Relaxed structures: Li5CuO4

One point defect at a time was put into Li5CuO4: Li vacancy (site 2 of 3); Cu vacancy; Li-on-Cu antisite. The perfect cell has 40 atoms. Its lattice was held, and the atoms relaxed.

Li5CuO4 (C2/m), relaxed in r2SCAN:
{"group": "C2/m", "cell": {"a": 4.612, "b": 9.124, "c": 4.604, "beta": 105.12}, "sites": [["Cu", "2d", 0, 0.5, 0.5], ["Li", "2a", 0, 0, 0], ["Li", "4g", 0, 0.2841, 0], ["Li", "4h", 0, 0.2068, 0.5], ["O", "8j", 0.232, 0.3585, 0.7405]]}

Li5CuO4 (C2/m), relaxed in r2SCAN+rVV10:
{"group": "C2/m", "cell": {"a": 4.596, "b": 9.102, "c": 4.588, "beta": 105.02}, "sites": [["Cu", "2d", 0, 0.5, 0.5], ["Li", "2a", 0, 0, 0], ["Li", "4g", 0, 0.2843, 0], ["Li", "4h", 0, 0.2063, 0.5], ["O", "8j", 0.2323, 0.3584, 0.7407]]}

A neutral Li vacancy (site 2 of 3) in Li5CuO4 (C2/m), 40-atom cell, spin-polarized, relaxed in r2SCAN:
39
Lattice="3.5065 4.5621 -4.4451 3.5065 -4.5621 -4.4451 -5.7184 4.5621 -4.4435" pbc="T T T"
O 2.039 3.36 -12.007
Li 0.577 2.694 -11.083
O 1.492 1.301 -10.089
O -0.85 5.779 -10.078
O -0.892 3.234 -10.015
Li 6.946 0.003 -8.862
Li 0.094 1.966 -8.889
Li 4.707 1.965 -8.89
Li -2.237 2.58 -8.854
Li 2.426 2.58 -8.924
Li 0.094 4.583 -8.889
Li -2.078 6.594 -8.857
O 3.339 1.271 -7.754
O 1.081 3.234 -7.763
O -1.303 1.301 -7.689
O 1.039 5.779 -7.7
Li -0.471 6.496 -6.788
Li 1.783 -1.903 -6.693
Cu 4.083 -0.04 -6.678
Li 1.854 1.852 -6.657
Li -0.388 2.694 -6.695
Cu 1.824 4.522 -6.656
Cu -2.78 4.584 -6.727
Cu -0.538 0.022 -6.606
Li 4.124 2.659 -6.642
Li -2.847 1.934 -6.545
O -1.851 3.36 -5.771
O 2.568 -3.291 -5.581
O 0.294 -1.288 -5.614
O 0.293 1.3 -5.596
O 2.614 3.239 -5.578
Li -1.24 2.032 -4.476
Li -1.039 4.565 -4.473
Li 1.2 0.005 -4.445
Li 1.2 2.56 -4.445
O 2.107 -1.288 -3.275
O 2.108 1.3 -3.293
O -0.214 3.239 -3.312
Li 0.546 1.852 -2.232

A neutral Li vacancy (site 2 of 3) in Li5CuO4 (C2/m), 40-atom cell, spin-polarized, relaxed in PBEsol:
39
Lattice="3.5269 4.5473 -4.4623 3.5269 -4.5473 -4.4623 -5.7217 4.5473 -4.4371" pbc="T T T"
O 2.08 3.34 -12.045
Li 0.618 2.698 -11.101
O 1.518 1.303 -10.101
O -0.824 5.763 -10.097
O -0.865 3.224 -10.032
Li 7.004 0.004 -8.888
Li 0.117 1.932 -8.906
Li 4.742 1.938 -8.918
Li -2.217 2.592 -8.862
Li 2.452 2.592 -8.95
Li 0.117 4.562 -8.906
Li -2.058 6.561 -8.863
O 3.364 1.269 -7.775
O 1.1 3.224 -7.78
O -1.284 1.303 -7.711
O 1.059 5.763 -7.715
Li -0.465 6.463 -6.792
Li 1.802 -1.877 -6.71
Cu 4.109 -0.04 -6.703
Li 1.872 1.829 -6.674
Li -0.384 2.698 -6.711
Li 4.154 2.67 -6.665
Cu 1.847 4.507 -6.671
Cu -2.769 4.57 -6.721
Cu -0.523 0.022 -6.628
Li -2.828 1.915 -6.557
O -1.846 3.34 -5.767
O 2.593 -3.279 -5.599
O 0.31 -1.285 -5.626
O 0.306 1.3 -5.607
O 2.637 3.226 -5.596
Li 1.215 0.006 -4.456
Li -1.234 2.014 -4.486
Li 1.215 2.571 -4.456
Li -1.048 4.552 -4.486
O 2.119 -1.285 -3.286
O 2.124 1.3 -3.305
O -0.208 3.226 -3.316
Li 0.557 1.829 -2.238

A neutral Li vacancy (site 2 of 3) in Li5CuO4 (C2/m), 40-atom cell, spin-polarized, relaxed in r2SCAN+rVV10:
39
Lattice="3.4903 4.551 -4.4285 3.4903 -4.551 -4.4285 -5.7023 4.551 -4.435" pbc="T T T"
O 2.028 3.35 -11.976
Li 0.568 2.692 -11.049
O 1.48 1.3 -10.057
O -0.896 3.225 -9.984
O -0.855 5.766 -10.045
Li 0.086 1.957 -8.862
Li 4.683 1.959 -8.859
Li 2.411 2.575 -8.894
Li 0.086 4.57 -8.862
Li 6.917 0.003 -8.829
Li -2.077 6.575 -8.83
O -1.308 1.3 -7.667
O 3.319 1.269 -7.727
O 1.068 3.225 -7.74
O 1.028 5.766 -7.679
Li -0.475 6.476 -6.768
Li 1.77 -1.894 -6.673
Cu 4.062 -0.04 -6.654
Li -0.396 2.692 -6.674
Cu -2.777 4.573 -6.708
Cu -0.541 0.022 -6.588
Li 1.84 1.843 -6.634
Li 4.104 2.657 -6.616
Cu 1.812 4.511 -6.635
Li -2.843 1.925 -6.527
O -1.856 3.35 -5.747
O 2.556 -3.282 -5.562
O 0.29 -1.285 -5.596
O 0.285 1.299 -5.576
O 2.6 3.231 -5.557
Li -1.241 2.024 -4.465
Li -1.042 4.554 -4.459
Li 3.464 -1.976 -4.395
Li 1.192 0.006 -4.43
Li 1.192 2.558 -4.43
O 2.094 -1.285 -3.264
O 2.1 1.299 -3.285
O -0.216 3.231 -3.303
Li 0.544 1.843 -2.227

A neutral Cu vacancy in Li5CuO4 (C2/m), 40-atom cell, spin-polarized, relaxed in r2SCAN:
{"group": "C2/m", "cell": {"a": 11.323, "b": 9.124, "c": 9.16, "beta": 127.76}, "sites": [["Cu", "2d", 0, 0.5, 0.5], ["Cu", "4i", 0.2477, 0.5, 0.2465], ["Li", "4g", 0, 0.2827, 0], ["Li", "4h", 0, 0.2055, 0.5], ["Li", "4i", 0.123, 0, 0.3739], ["Li", "4i", 0.1247, 0.5, 0.8757], ["Li", "8j", 0.1247, 0.2143, 0.8735], ["Li", "8j", 0.1284, 0.2946, 0.387], ["Li", "8j", 0.2479, 0.2036, 0.2466], ["O", "8j", 0.0566, 0.3589, 0.6756], ["O", "8j", 0.0626, 0.1485, 0.195], ["O", "8j", 0.1923, 0.3575, 0.072], ["O", "8j", 0.1953, 0.1414, 0.5771]]}

A neutral Cu vacancy in Li5CuO4 (C2/m), 40-atom cell, spin-polarized, relaxed in PBEsol:
{"group": "C2/m", "cell": {"a": 11.376, "b": 9.095, "c": 9.166, "beta": 127.82}, "sites": [["Cu", "2d", 0, 0.5, 0.5], ["Cu", "4i", 0.2475, 0.5, 0.2459], ["Li", "4g", 0, 0.2817, 0], ["Li", "4h", 0, 0.2043, 0.5], ["Li", "4i", 0.1231, 0, 0.3717], ["Li", "4i", 0.1236, 0.5, 0.8751], ["Li", "8j", 0.1234, 0.2115, 0.8723], ["Li", "8j", 0.1277, 0.2961, 0.3854], ["Li", "8j", 0.247, 0.2008, 0.2458], ["O", "8j", 0.0573, 0.3587, 0.6758], ["O", "8j", 0.0642, 0.1502, 0.1976], ["O", "8j", 0.1922, 0.3569, 0.0717], ["O", "8j", 0.1953, 0.141, 0.5776]]}

A neutral Cu vacancy in Li5CuO4 (C2/m), 40-atom cell, spin-polarized, relaxed in r2SCAN+rVV10:
{"group": "C2/m", "cell": {"a": 11.277, "b": 9.102, "c": 9.135, "beta": 127.74}, "sites": [["Cu", "2d", 0, 0.5, 0.5], ["Cu", "4i", 0.2475, 0.5, 0.2464], ["Li", "4g", 0, 0.2827, 0], ["Li", "4h", 0, 0.205, 0.5], ["Li", "4i", 0.1232, 0, 0.3743], ["Li", "4i", 0.1243, 0.5, 0.8755], ["Li", "8j", 0.1248, 0.2136, 0.8738], ["Li", "8j", 0.1284, 0.2944, 0.3867], ["Li", "8j", 0.248, 0.2028, 0.2464], ["O", "8j", 0.0566, 0.3588, 0.6758], ["O", "8j", 0.0626, 0.1477, 0.1946], ["O", "8j", 0.1919, 0.3574, 0.0717], ["O", "8j", 0.1953, 0.1416, 0.577]]}

A neutral Li-on-Cu antisite in Li5CuO4 (C2/m), 40-atom cell, spin-polarized, relaxed in r2SCAN:
{"group": "C2/m", "cell": {"a": 11.323, "b": 9.124, "c": 9.16, "beta": 127.76}, "sites": [["Cu", "2d", 0, 0.5, 0.5], ["Cu", "4i", 0.2429, 0.5, 0.2412], ["Li", "2a", 0, 0, 0], ["Li", "4g", 0, 0.2767, 0], ["Li", "4h", 0, 0.205, 0.5], ["Li", "4i", 0.1163, 0.5, 0.8708], ["Li", "4i", 0.1327, 0, 0.392], ["Li", "8j", 0.1253, 0.2127, 0.8708], ["Li", "8j", 0.1263, 0.2833, 0.3809], ["Li", "8j", 0.2496, 0.2024, 0.2503], ["O", "8j", 0.0553, 0.3583, 0.6749], ["O", "8j", 0.0608, 0.1363, 0.1938], ["O", "8j", 0.1871, 0.3554, 0.0679], ["O", "8j", 0.1984, 0.1415, 0.5827]]}

A neutral Li-on-Cu antisite in Li5CuO4 (C2/m), 40-atom cell, spin-polarized, relaxed in PBEsol:
{"group": "C2/m", "cell": {"a": 11.376, "b": 9.095, "c": 9.166, "beta": 127.82}, "sites": [["Cu", "2d", 0, 0.5, 0.5], ["Cu", "4i", 0.2444, 0.5, 0.2424], ["Li", "2a", 0, 0, 0], ["Li", "4g", 0, 0.2793, 0], ["Li", "4h", 0, 0.2034, 0.5], ["Li", "4i", 0.1179, 0.5, 0.8717], ["Li", "4i", 0.1306, 0, 0.3853], ["Li", "8j", 0.124, 0.212, 0.8706], ["Li", "8j", 0.1261, 0.287, 0.3805], ["Li", "8j", 0.249, 0.2018, 0.2498], ["O", "8j", 0.0561, 0.3582, 0.6752], ["O", "8j", 0.0618, 0.1412, 0.1937], ["O", "8j", 0.1892, 0.3558, 0.0688], ["O", "8j", 0.1975, 0.141, 0.5811]]}

A neutral Li-on-Cu antisite in Li5CuO4 (C2/m), 40-atom cell, spin-polarized, relaxed in r2SCAN+rVV10:
{"group": "C2/m", "cell": {"a": 11.277, "b": 9.102, "c": 9.135, "beta": 127.74}, "sites": [["Cu", "2d", 0, 0.5, 0.5], ["Cu", "4i", 0.2427, 0.5, 0.2411], ["Li", "2a", 0, 0, 0], ["Li", "4g", 0, 0.2769, 0], ["Li", "4h", 0, 0.2044, 0.5], ["Li", "4i", 0.116, 0.5, 0.8706], ["Li", "4i", 0.1329, 0, 0.3922], ["Li", "8j", 0.1253, 0.2122, 0.8708], ["Li", "8j", 0.1263, 0.2834, 0.3809], ["Li", "8j", 0.2496, 0.2017, 0.2502], ["O", "8j", 0.0553, 0.3582, 0.6751], ["O", "8j", 0.0608, 0.136, 0.1938], ["O", "8j", 0.1869, 0.3553, 0.0676], ["O", "8j", 0.1984, 0.1416, 0.5827]]}
